Relaxed structures from a DFT study of these cases:
- N on O's site with added F near the interface of amorphous Al2O3 on amorphous InGaZnO4
- N on O's site near the interface of amorphous Al2O3 on amorphous InGaZnO4

They can include metastable forms and reference structures, such as a clean host or a free molecule. Learned potentials proposed many of the starting structures, and made any amorphous part.

A periodic cell (Al52FGa20In20NO157Zn20, charge +1, net moment 1 μB), relaxed in r2SCAN:
271
Lattice="11 0 0 0 11 0 0 0 25.6374" pbc="T T T"
O 7.581 9.489 0.209
O 0.286 9.922 0.24
Ga 8.306 3.78 0.349
In 2.58 3.949 0.507
Zn 7.012 0.274 0.706
Zn 3.582 0.531 0.694
O 5.711 7.192 0.676
In 9.411 9.079 1.042
Ga 5.699 5.305 1.097
In 3.582 7.509 1.084
O 5.86 3.238 1.177
O 8.971 5.337 1.179
In 10.951 6.154 1.225
O 1.396 7.726 1.157
O 3.842 5.387 1.329
O 9.097 2.664 1.618
Zn 10.994 2.901 1.646
O 3.342 9.812 1.609
O 0.44 0.981 1.731
O 3.119 2.198 1.653
Zn 1.465 9.648 1.841
O 0.944 4.464 2.199
O 5.812 0.28 2.35
O 8.757 10.646 2.377
Ga 5.756 2.118 2.56
O 9.631 7.579 2.562
O 6.378 5.543 2.887
Ga 10.338 0.314 3.017
Zn 8.45 5.824 3.051
O 4.283 7.687 3.098
Ga 2.834 2.019 3.438
Zn 8.813 2.905 3.508
O 0.369 9.75 3.479
In 4.255 9.865 3.501
O 0.987 6.701 3.713
O 7.129 2.097 3.803
O 4.579 2.697 3.896
Zn 4.97 4.7 3.988
Ga 1.32 4.863 3.99
Ga 10.714 8.017 4.003
In 7.344 10.904 4.065
O 2.92 0.369 4.196
Zn 2.818 7.111 4.209
O 9.356 4.515 4.347
In 6.022 7.307 4.295
O 10.082 1.46 4.416
O 1.63 2.995 4.372
O 6.001 9.374 4.477
O 3.184 5.194 4.582
O 7.93 6.851 4.958
Zn 1.573 10.212 5.002
O 2.892 8.814 5.1
O 8.754 9.976 5.345
Ga 5.73 2.418 5.468
Zn 0.06 2.964 5.598
O 6.171 4.226 5.556
O 10.693 8.155 5.82
O 6.604 0.886 5.898
O 0.832 4.873 5.911
In 8.294 4.98 6.08
O 5.074 6.793 6.14
In 9.728 0.492 6.336
In 2.768 4.003 6.37
O 4.155 2.297 6.577
In 8.641 8.197 6.551
O 0.767 10.718 6.697
Zn 0.191 6.458 6.758
O 9.692 2.548 6.932
In 3.787 8.2 6.881
Zn 2.731 0.889 7.017
O 1.482 2.45 7.118
O 4.122 10.338 7.236
Zn 5.602 5.287 7.331
O 9.333 6.324 7.387
O 1.705 7.581 7.585
In 6.291 10.792 7.581
O 6.987 8.816 7.718
Ga 0.727 9.177 7.746
O 7.363 4.336 7.87
O 8.42 0.322 8.004
O 3.949 4.452 8.052
In 8.094 2.429 8.41
Ga 4.383 2.64 8.532
O 6.05 1.769 8.626
O 10.055 8.944 8.58
In 0.265 2.92 8.731
O 4.122 8.247 8.982
O 3.268 1.101 9.078
Ga 3.774 10.155 9.103
O 1.869 9.702 9.231
O 5.872 6.015 9.282
O 9.479 3.58 9.531
In 6.221 8.074 9.481
Zn 7.938 5.173 9.572
Zn 2.144 7.568 9.566
O 10.869 1.094 9.741
In 9.347 10.705 9.802
O 5.546 10.277 9.87
O 1.662 3.765 10.02
Zn 1.591 0.406 10.123
Ga 9.875 7.748 10.08
Ga 4.582 5.215 10.324
O 0.394 6.807 10.321
O 8.13 7.097 10.266
O 4.529 3.336 10.365
O 8.053 1.173 10.544
Zn 6.133 1.26 10.525
O 3.11 6.359 10.738
Ga 2.881 2.903 11.176
O 9.761 9.252 11.249
N 7.83 4.14 11.376
In 9.337 2.511 11.507
In 1.146 5.232 11.538
O 2.188 1.296 11.707
O 3.204 9.244 11.731
Zn 4.835 10.272 11.889
O 5.306 5.915 12.024
Ga 4.107 7.468 11.98
Zn 7.242 6.687 12.08
O 5.225 1.107 12.202
O 5.756 8.509 12.18
O 10.766 3.738 12.258
O 2.82 4.158 12.494
O 7.906 4.879 12.533
O 10.158 0.995 12.829
Ga 0.982 1.219 13.085
Ga 9.778 8.996 13.072
O 8.193 7.937 13.308
Ga 2.254 9.114 13.343
O 0.518 8.287 13.404
Zn 4.183 4.984 13.464
O 3.19 7.33 13.54
O 0.662 5.576 13.623
Ga 6.113 1.417 13.73
O 7.773 2.193 13.827
F 5.875 3.775 13.94
Ga 6.609 8.693 13.897
Al 0.022 3.995 14.016
O 1.557 10.74 13.977
Al 7.746 4.01 14.138
O 0.985 2.541 14.319
O 6.391 10.483 14.272
Al 0.666 6.972 14.599
O 9.511 9.959 14.603
In 9.364 1.065 14.847
O 9.423 3.855 14.849
O 7.409 5.558 15.056
O 3.148 9.242 15.109
O 4.156 5.721 15.318
O 5.744 7.703 15.294
Al 3.625 7.53 15.354
O 5.399 1.527 15.475
O 10.206 7.229 15.54
Al 1.995 10.436 15.721
O 3.071 3.446 15.825
O 1.961 6.786 15.754
Al 5.819 5.8 15.902
Al 6.248 0.04 15.977
Al 8.654 6.499 16.01
Al 9.861 8.968 16.03
Al 1.401 2.542 16.083
O 0.653 4.283 16.111
Al 2.4 5.069 16.112
O 2.261 1.033 16.325
O 7.941 0.333 16.358
Al 4.591 2.821 16.444
O 8.224 8.248 16.388
O 0.478 9.666 16.404
O 10.545 1.913 16.47
Al 9.85 3.625 16.69
O 5.76 4.155 16.75
O 5.535 9.758 16.895
Al 6.566 8.258 17.003
O 8.938 5.192 17.191
O 8.092 2.862 17.256
O 3.942 7.657 17.313
O 6.648 6.431 17.417
Al 7.293 4.375 17.632
O 2.729 10.177 17.682
Al 7.969 1.234 17.873
O 2.53 5.225 17.875
Al 4.168 9.295 17.896
O 4.296 1.993 17.956
O 1.547 2.613 18.085
Al 0.974 9.607 18.126
Al 2.639 1.088 18.17
Al 2.729 6.882 18.38
O 10.329 3.545 18.525
O 6.495 0.585 18.624
O 1.389 7.976 18.601
O 10.208 9.129 18.635
Al 10.922 1.835 18.72
Al 1.167 4.333 18.679
O 6.799 8.53 18.768
O 0.9 0.242 18.86
O 9.365 0.881 18.857
O 0.135 5.778 18.912
Al 7.233 6.81 19.205
O 7.486 4.771 19.347
Al 9.477 5.073 19.256
Al 10.709 7.467 19.324
O 8.965 6.853 19.385
Al 5.128 1.547 19.492
O 4.562 9.35 19.658
Al 9.494 10.337 19.714
Al 6.394 9.988 19.83
O 3.359 0.9 19.896
O 3.477 6.753 19.976
O 1.893 4.273 20.376
O 5.966 6.408 20.384
O 0.481 1.946 20.494
O 6.018 2.821 20.472
O 7.998 10.232 20.55
Al 0.995 0.223 20.763
Al 6.169 4.64 20.816
Al 4.86 7.778 20.781
O 5.586 0.374 20.878
O 2.082 9.78 20.873
O 9.8 4.715 20.974
O 0.129 7.49 21.045
Al 3.774 10.491 20.972
Al 2.971 5.496 21.098
O 10.463 10.402 21.133
Al 1.328 3.032 21.521
O 6.22 8.802 21.478
O 4.399 4.586 21.652
Al 6.622 1.672 21.847
Al 1.681 8.195 21.809
Al 0.083 5.798 21.855
O 3.629 8.267 22.034
O 1.853 6.303 22.198
Al 7.606 9.638 22.172
O 8.288 2.36 22.28
O 7.206 4.873 22.321
Al 8.889 4.217 22.421
O 2.723 2.474 22.52
O 1.028 0.49 22.573
O 0.472 4.012 22.677
O 3.896 10.955 22.775
Al 4.168 3.392 22.942
Al 10.627 10.263 22.915
O 6.987 0.117 23.027
O 9.076 9.096 23.019
O 5.635 2.424 23.145
O 9.794 5.952 23.114
Al 2.502 0.876 23.335
O 0.782 8.875 23.302
O 5.036 6.443 23.615
Al 6.593 5.77 23.731
Al 4.152 7.91 23.66
Al 9.287 7.476 23.783
Al 5.364 10.832 23.776
Al 8.735 1.757 23.904
O 10.02 0.557 24.213
O 9.334 3.567 24.239
O 7.588 7.179 24.208
O 5.359 9.126 24.272
Al 0.116 3.969 24.367
O 4.078 3.492 24.705
O 2.832 8.043 24.784
O 2.178 0.543 24.99
Al 5.731 2.65 25.036
Al 1.051 8.392 25.034
O 6.72 4.628 25.121
O 7.522 1.967 25.201
O 10.276 7.662 25.249
Al 6.561 8.228 25.219
O 5.219 0.824 25.25
O 0.997 5.184 25.257
O 0.624 2.6 25.355
Al 0.471 0.76 25.509

A periodic cell (Al52FGa20In20NO157Zn20, charge -1, net moment 1 μB), relaxed in r2SCAN:
271
Lattice="11 0 0 0 11 0 0 0 25.6374" pbc="T T T"
O 7.592 9.483 0.238
Ga 8.292 3.742 0.331
O 0.284 9.913 0.251
In 2.574 3.938 0.503
Zn 6.902 0.242 0.643
Zn 3.58 0.518 0.675
O 5.721 7.187 0.666
Ga 5.699 5.298 1.093
O 8.977 5.313 1.107
In 3.586 7.509 1.081
O 1.394 7.706 1.122
In 9.423 9.084 1.092
O 5.867 3.216 1.184
In 10.956 6.13 1.161
O 3.843 5.385 1.308
O 3.091 2.186 1.626
O 9.069 2.642 1.621
O 3.36 9.773 1.569
Zn 10.971 2.871 1.654
O 0.406 0.954 1.762
Zn 1.487 9.628 1.843
O 0.934 4.445 2.168
O 5.748 0.271 2.258
O 9.677 7.509 2.54
Ga 5.819 2.074 2.57
O 8.849 10.536 2.567
O 6.411 5.535 2.876
Zn 8.468 5.775 2.977
O 4.35 7.685 3.087
Ga 10.423 0.278 3.156
Ga 2.871 1.989 3.424
In 4.345 9.866 3.449
Zn 8.861 2.808 3.538
O 0.45 9.689 3.509
O 1.113 6.684 3.679
O 7.175 1.985 3.819
O 4.62 2.643 3.89
Zn 5.028 4.659 4.006
Ga 1.361 4.836 3.957
Ga 10.787 7.931 3.967
O 2.938 0.311 4.111
O 1.648 2.959 4.343
O 9.342 4.496 4.263
Zn 2.933 7.082 4.277
In 6.086 7.313 4.305
In 7.508 10.893 4.272
O 6.112 9.385 4.412
O 3.226 5.143 4.548
O 10.102 1.423 4.551
O 7.97 6.869 5.024
Zn 1.666 10.135 5.035
O 3.028 8.794 5.128
Ga 5.71 2.36 5.526
O 6.204 4.156 5.534
Zn 0.097 2.879 5.641
O 8.841 10.078 5.683
O 10.7 8.055 5.758
O 0.839 4.848 5.857
O 6.635 0.876 6.013
In 8.284 4.947 5.981
O 5.083 6.766 6.106
In 2.777 3.977 6.344
O 4.117 2.263 6.562
Zn 0.316 6.469 6.734
In 8.744 8.194 6.681
O 0.918 10.681 6.742
In 9.858 0.489 6.794
In 3.932 8.246 6.945
Zn 2.736 0.864 7.088
O 9.688 2.611 7.073
O 1.465 2.482 7.161
O 4.17 10.343 7.311
Zn 5.638 5.359 7.402
O 9.441 6.206 7.384
O 1.803 7.587 7.591
In 6.403 10.776 7.731
O 7.408 4.426 7.818
O 7.014 8.733 7.779
Ga 0.861 9.193 7.877
O 3.969 4.462 7.982
O 8.424 0.378 8.372
Ga 4.364 2.68 8.55
O 10.149 8.875 8.478
In 8.014 2.542 8.555
O 6.014 1.854 8.659
In 0.206 3.051 8.771
Zn 8.526 5.515 9.041
O 3.3 1.117 9.083
O 4.194 8.27 9.059
Ga 3.877 10.164 9.214
O 10.917 1.024 9.303
O 5.9 6.066 9.297
O 1.956 9.695 9.355
Zn 2.25 7.512 9.566
O 9.424 3.818 9.667
In 6.306 8.12 9.667
O 5.689 10.351 9.794
Zn 1.606 0.501 9.995
O 1.597 3.913 10.025
Ga 9.975 7.926 10.096
O 8.313 7.074 10.206
In 9.36 0.181 10.388
O 4.428 3.404 10.365
Ga 4.666 5.253 10.368
O 0.46 6.909 10.384
Zn 6.014 1.178 10.586
O 7.907 1.693 10.634
O 3.182 6.379 10.791
Ga 2.793 3.011 11.189
O 9.775 9.364 11.282
O 2.116 1.368 11.611
In 1.105 5.327 11.647
In 9.095 3.009 11.726
O 5.976 8.245 11.903
O 3.413 9.324 11.916
Zn 7.436 6.414 11.992
Ga 4.236 7.485 11.994
O 5.359 5.78 12.063
O 5.184 1.349 12.269
O 10.946 3.586 12.324
O 10.016 1.009 12.374
O 8.129 4.698 12.454
O 2.678 4.167 12.595
Ga 0.809 1.207 12.871
Zn 4.479 10.657 12.877
Ga 9.795 8.984 13.116
O 8.291 7.852 13.237
Ga 2.142 8.956 13.247
O 0.446 8.123 13.379
Zn 4.17 4.899 13.465
O 3.207 7.217 13.481
Ga 5.945 2.187 13.672
O 7.832 2.263 13.699
O 0.46 5.567 13.684
Ga 6.648 8.52 13.71
O 1.183 10.579 13.66
O 6.162 10.245 14.047
Al 0.061 3.921 14.119
N 5.853 4.049 14.096
Al 7.842 4.16 14.105
F 3.398 0.493 14.273
O 0.698 2.24 14.383
O 9.48 10.033 14.588
Al 0.545 6.934 14.709
In 9.336 1.148 14.789
O 9.432 3.744 14.908
O 2.941 9.143 15.019
O 7.589 5.668 15.062
O 5.716 7.589 15.147
Al 3.557 7.484 15.317
Al 1.994 10.614 15.295
O 5.486 1.589 15.413
O 4.065 5.712 15.413
Al 5.838 5.639 15.599
O 10.185 7.318 15.731
Al 6.207 10.988 15.657
O 3.036 3.355 15.796
O 1.908 6.731 15.758
O 0.678 4.216 16.001
Al 1.351 2.479 16.117
Al 2.441 5.021 16.095
Al 9.842 9.093 16.12
O 7.852 0.372 16.218
Al 8.609 6.606 16.176
O 0.518 9.774 16.263
O 2.129 0.955 16.384
Al 4.587 2.782 16.412
O 8.147 8.371 16.352
O 10.491 1.896 16.605
Al 9.773 3.586 16.732
O 5.736 4.142 16.718
O 5.509 9.782 16.737
Al 6.463 8.227 16.863
O 8.959 5.184 17.232
O 8.041 2.879 17.287
O 6.72 6.408 17.315
O 3.937 7.706 17.272
Al 7.248 4.426 17.6
Al 7.883 1.204 17.78
O 2.808 10.231 17.842
O 4.282 1.972 17.93
O 2.498 5.216 17.864
Al 4.224 9.335 17.863
Al 1.061 9.669 17.943
O 1.54 2.614 18.083
Al 2.628 1.068 18.166
Al 2.702 6.907 18.302
O 10.16 9.154 18.418
O 10.33 3.564 18.535
O 1.36 8.018 18.494
O 6.463 0.556 18.628
Al 10.867 1.811 18.628
Al 1.147 4.324 18.686
O 6.661 8.518 18.672
O 0.837 0.219 18.834
O 9.283 0.868 18.797
O 0.132 5.801 18.898
Al 7.186 6.833 19.127
Al 9.453 5.114 19.189
Al 10.706 7.512 19.209
O 7.446 4.812 19.325
O 8.936 6.911 19.286
Al 5.115 1.558 19.47
Al 9.494 10.32 19.608
O 4.559 9.381 19.667
Al 6.377 9.997 19.772
O 3.335 0.969 19.927
O 3.424 6.777 19.928
O 5.932 6.431 20.343
O 0.435 1.933 20.449
O 5.998 2.846 20.446
O 1.864 4.262 20.374
O 8.003 10.134 20.466
Al 0.963 0.214 20.705
Al 4.829 7.801 20.74
Al 6.162 4.669 20.785
O 5.588 0.396 20.874
O 9.749 4.781 20.922
O 2.082 9.794 20.871
Al 3.755 10.531 20.933
O 0.112 7.543 20.954
Al 2.937 5.511 21.055
O 10.438 10.371 21.065
Al 1.277 3.007 21.493
O 6.192 8.801 21.482
O 4.368 4.608 21.635
Al 6.607 1.702 21.812
Al 0.029 5.849 21.768
Al 1.665 8.204 21.763
O 3.602 8.218 22.023
O 1.788 6.298 22.146
Al 7.601 9.631 22.113
O 8.28 2.367 22.25
O 7.203 4.881 22.301
Al 8.903 4.223 22.39
O 0.992 0.49 22.53
O 2.676 2.488 22.53
O 0.356 3.956 22.631
O 3.87 10.952 22.748
Al 4.139 3.401 22.918
Al 10.606 10.256 22.861
O 7 0.121 22.991
O 9.058 9.095 22.988
O 5.618 2.442 23.115
O 9.789 5.98 23.076
Al 2.465 0.866 23.31
O 0.761 8.871 23.276
O 5.035 6.438 23.632
Al 4.154 7.906 23.644
Al 6.592 5.763 23.722
Al 5.359 10.829 23.713
Al 9.28 7.488 23.772
Al 8.71 1.737 23.871
O 9.999 0.538 24.19
O 9.303 3.56 24.228
O 7.588 7.172 24.208
Al 0.094 3.925 24.339
O 5.368 9.131 24.259
O 4.065 3.493 24.689
O 2.832 8.049 24.766
O 2.152 0.531 24.971
Al 5.717 2.661 25.016
Al 1.047 8.398 25.013
O 6.696 4.606 25.105
O 5.191 0.825 25.184
O 7.5 1.951 25.174
O 1.001 5.141 25.206
O 10.266 7.673 25.239
Al 6.568 8.229 25.214
O 0.577 2.569 25.357
Al 0.447 0.738 25.518

A periodic cell (Al52FGa20In20NO157Zn20, charge +4), relaxed in r2SCAN:
271
Lattice="11 0 0 0 11 0 0 0 25.6374" pbc="T T T"
Ga 8.278 3.751 0.328
O 7.55 9.481 0.254
O 0.256 9.921 0.269
In 2.567 3.94 0.535
O 5.639 7.173 0.608
Zn 6.965 0.262 0.725
Zn 3.557 0.512 0.711
Ga 5.687 5.304 1.064
O 8.963 5.325 1.095
In 3.555 7.503 1.113
In 9.389 9.09 1.06
O 5.867 3.245 1.184
In 10.936 6.144 1.166
O 1.383 7.718 1.167
O 3.838 5.362 1.405
O 9.085 2.653 1.606
O 3.125 2.175 1.695
Zn 10.976 2.914 1.652
O 3.289 9.857 1.718
O 0.429 0.993 1.769
Zn 1.421 9.635 1.864
O 0.933 4.487 2.181
O 5.774 0.274 2.388
O 8.738 10.649 2.42
Ga 5.702 2.11 2.545
O 9.607 7.558 2.55
O 6.401 5.602 2.843
Zn 8.444 5.827 2.935
Ga 10.312 0.34 3.047
O 4.302 7.721 3.107
Ga 2.817 2.017 3.476
Zn 8.783 2.915 3.477
O 0.324 9.755 3.495
In 4.221 9.905 3.587
O 0.995 6.736 3.741
O 7.098 2.115 3.783
Zn 4.931 4.739 3.849
O 4.561 2.729 3.9
Ga 1.301 4.903 3.968
Ga 10.674 8.004 3.994
In 7.33 10.926 4.085
O 9.399 4.55 4.234
Zn 2.83 7.14 4.208
In 6.059 7.354 4.262
O 1.62 3.046 4.359
O 2.916 0.458 4.456
O 10.06 1.501 4.454
O 5.981 9.416 4.549
O 3.192 5.227 4.575
O 7.954 6.923 4.983
Zn 1.492 10.16 5.022
O 2.882 8.836 5.114
Ga 5.792 2.477 5.399
O 6.24 4.279 5.425
O 8.718 10.045 5.424
Zn 0.083 2.976 5.58
O 10.681 8.196 5.812
O 6.661 0.978 5.934
O 0.837 4.919 5.921
In 8.35 5.026 5.937
O 5.099 6.842 6.109
In 2.771 4.067 6.336
In 9.723 0.559 6.378
O 4.228 2.461 6.586
In 8.658 8.248 6.575
Zn 2.838 0.94 6.735
Zn 0.323 6.566 6.732
O 0.752 10.783 6.71
In 3.825 8.239 6.883
O 9.719 2.677 6.987
O 1.539 2.505 7.102
Zn 5.675 5.279 7.073
O 4.204 10.384 7.162
O 9.436 6.31 7.332
O 1.746 7.682 7.639
In 6.374 10.806 7.562
O 7.372 4.544 7.795
O 7.022 8.829 7.771
Ga 0.779 9.279 7.802
O 4.05 4.634 8.029
O 8.441 0.458 8.06
In 8.05 2.6 8.409
Ga 4.401 2.619 8.513
In 0.244 3.091 8.642
O 6.086 1.848 8.65
O 10.138 9.103 8.664
O 3.29 1.138 8.973
Zn 8.587 5.614 8.986
O 4.202 8.284 8.973
Ga 3.83 10.237 9.002
O 1.946 9.821 9.247
O 9.427 3.86 9.538
In 6.318 8.113 9.605
Zn 2.232 7.777 9.712
O 10.859 1.342 9.784
Ga 4.297 5.231 9.814
O 5.576 10.353 9.831
In 9.4 10.864 9.834
O 5.953 6.036 9.876
Zn 1.608 0.6 9.957
O 1.62 3.951 9.959
O 8.316 7.246 10.012
Ga 9.992 7.969 10.241
O 4.419 3.406 10.294
O 0.498 6.982 10.413
Zn 6.172 1.25 10.531
O 8.093 1.388 10.552
O 3.163 6.351 10.741
Ga 2.8 3.028 11.136
In 9.386 2.722 11.406
O 9.878 9.482 11.36
O 2.226 1.36 11.63
In 1.051 5.334 11.582
Zn 6.852 5.534 11.581
O 3.153 9.084 11.711
Zn 4.686 10.219 11.726
Ga 4.221 7.305 12.012
O 5.74 8.511 12.035
O 5.176 1.013 12.152
O 7.896 4.064 12.211
O 10.933 3.6 12.299
O 2.615 4.158 12.542
O 9.428 6.607 12.517
O 5.289 5.865 12.616
N 8.273 6.878 12.704
O 10.233 0.867 12.838
Ga 1.057 1.326 13.016
Ga 10.505 9.881 13.083
Ga 2.311 8.972 13.353
O 0.552 8.324 13.534
Zn 3.816 5.102 13.558
O 3.228 7.251 13.581
O 8.114 7.84 13.582
Ga 6 1.088 13.726
O 0.558 5.593 13.693
Ga 6.362 8.518 13.796
O 7.566 1.99 13.947
Al 7.927 3.706 13.891
O 1.407 10.668 13.851
Al 0.115 3.948 14.081
O 6.281 10.294 14.323
O 1.035 2.471 14.373
O 9.459 10.012 14.573
F 6.962 4.984 14.679
Al 0.518 6.98 14.712
O 9.454 3.574 14.753
In 9.297 1.081 14.933
O 3.101 9.213 15.101
O 5.736 7.555 15.293
O 4.054 5.66 15.442
Al 3.541 7.476 15.425
O 5.306 1.425 15.462
Al 1.929 10.405 15.685
O 1.894 6.741 15.778
O 3.039 3.401 15.87
Al 5.747 5.705 15.875
O 10.222 7.284 15.87
Al 9.806 9.053 15.988
Al 6.192 10.963 16.026
Al 1.41 2.473 16.133
O 0.605 4.222 16.073
Al 2.351 5.027 16.165
O 2.279 0.966 16.319
O 7.886 0.248 16.375
O 0.428 9.715 16.417
O 10.562 1.835 16.522
Al 4.539 2.721 16.474
O 8.223 8.403 16.556
Al 9.843 3.526 16.665
O 5.741 4.071 16.726
O 8.837 5.012 16.912
O 5.465 9.669 16.894
Al 8.903 6.76 16.955
Al 6.52 8.219 16.97
O 8.087 2.713 17.264
O 6.76 6.362 17.266
O 3.93 7.59 17.336
Al 7.298 4.219 17.575
O 2.708 10.11 17.707
Al 7.922 1.106 17.913
O 2.488 5.166 17.919
O 4.269 1.918 17.994
Al 4.14 9.228 17.951
O 1.53 2.562 18.09
Al 0.971 9.567 18.138
Al 2.619 1.002 18.207
Al 2.747 6.81 18.427
O 10.287 3.487 18.512
O 6.435 0.467 18.628
O 1.405 7.907 18.581
Al 10.886 1.761 18.7
Al 1.17 4.252 18.746
O 10.253 9.071 18.713
O 8.949 6.782 18.83
O 6.67 8.374 18.773
O 0.89 0.208 18.865
O 9.339 0.793 18.869
O 0.1 5.695 18.937
Al 7.136 6.668 19.143
O 7.522 4.744 19.266
Al 9.465 4.937 19.277
Al 10.791 7.415 19.301
Al 5.093 1.455 19.534
O 4.522 9.28 19.703
Al 9.481 10.268 19.75
O 3.336 0.812 19.938
Al 6.345 9.883 19.861
O 3.467 6.685 20.028
O 1.866 4.219 20.424
O 5.939 6.298 20.373
O 0.439 1.925 20.48
O 6.004 2.771 20.465
O 7.971 10.083 20.529
Al 0.953 0.2 20.776
Al 4.847 7.698 20.841
O 5.594 0.309 20.908
Al 6.085 4.558 20.889
O 1.991 9.721 20.858
O 9.692 4.778 20.995
O 0.032 7.439 21.041
Al 3.704 10.373 21.026
Al 2.929 5.446 21.156
O 10.412 10.411 21.176
O 6.206 8.713 21.504
Al 1.278 2.97 21.559
O 4.356 4.519 21.686
Al 1.615 8.175 21.827
Al 6.607 1.623 21.858
Al 0.028 5.776 21.899
O 3.587 8.314 22.032
O 1.797 6.301 22.204
Al 7.581 9.587 22.193
O 8.261 2.339 22.286
O 7.161 4.837 22.338
Al 8.845 4.19 22.466
O 1.005 0.481 22.577
O 2.666 2.458 22.577
O 0.382 3.986 22.658
O 3.861 10.935 22.795
Al 10.592 10.256 22.947
O 6.992 0.091 23.037
Al 4.128 3.336 22.981
O 9.053 9.072 23.047
O 5.594 2.361 23.153
O 9.755 5.927 23.162
O 0.749 8.861 23.314
Al 2.469 0.846 23.366
O 5.003 6.476 23.486
Al 6.544 5.782 23.722
Al 4.129 7.947 23.663
Al 9.254 7.458 23.821
Al 5.348 10.853 23.781
Al 8.703 1.719 23.909
O 10.001 0.541 24.236
O 9.308 3.532 24.246
O 7.548 7.177 24.218
O 5.349 9.144 24.27
Al 0.092 3.945 24.372
O 4.066 3.482 24.735
O 2.824 8.065 24.808
O 2.148 0.513 25.019
Al 5.716 2.642 25.05
Al 1.037 8.401 25.049
O 6.672 4.622 25.097
O 7.493 1.955 25.206
O 1.006 5.164 25.225
Al 6.537 8.241 25.223
O 5.197 0.815 25.278
O 10.261 7.665 25.267
O 0.615 2.59 25.369
Al 0.447 0.756 25.542
